Relaxed point defects in Sr2Hf6N9 (P-31m)

Each is one defect in a periodic cell, named by the atoms that it adds and removes. Nearby atoms may have rearranged, and its site needn't be the most stable one. Unless it was free, the lattice is the bulk crystal's, which may come from another functional.

One interstitial He atom (HeHf6N9Sr2), relaxed in r2SCAN with the lattice free:
18
Lattice="2.8077 4.8632 0 0 -9.7263 0 -2.8078 -4.8631 -8.6776" pbc="T T T"
Sr -2.758 -11.435 -8.622
Sr -2.758 -8.192 -8.622
He -2.758 -4.95 -8.621
N -0.909 -8.154 -6.71
N -0.842 -4.95 -6.71
N -0.909 -1.747 -6.71
Hf -1.806 -9.813 -5.675
Hf -1.831 -6.557 -5.675
Hf -1.831 -3.344 -5.675
N 0.049 -6.571 -4.283
N 0.049 -3.329 -4.283
N 0.049 -0.087 -4.283
Hf -0.878 -8.207 -2.891
Hf -0.903 -4.95 -2.891
Hf -0.878 -1.694 -2.891
N 0.941 -4.95 -1.856
N 1.008 -1.747 -1.856
N 1.008 1.572 -1.856
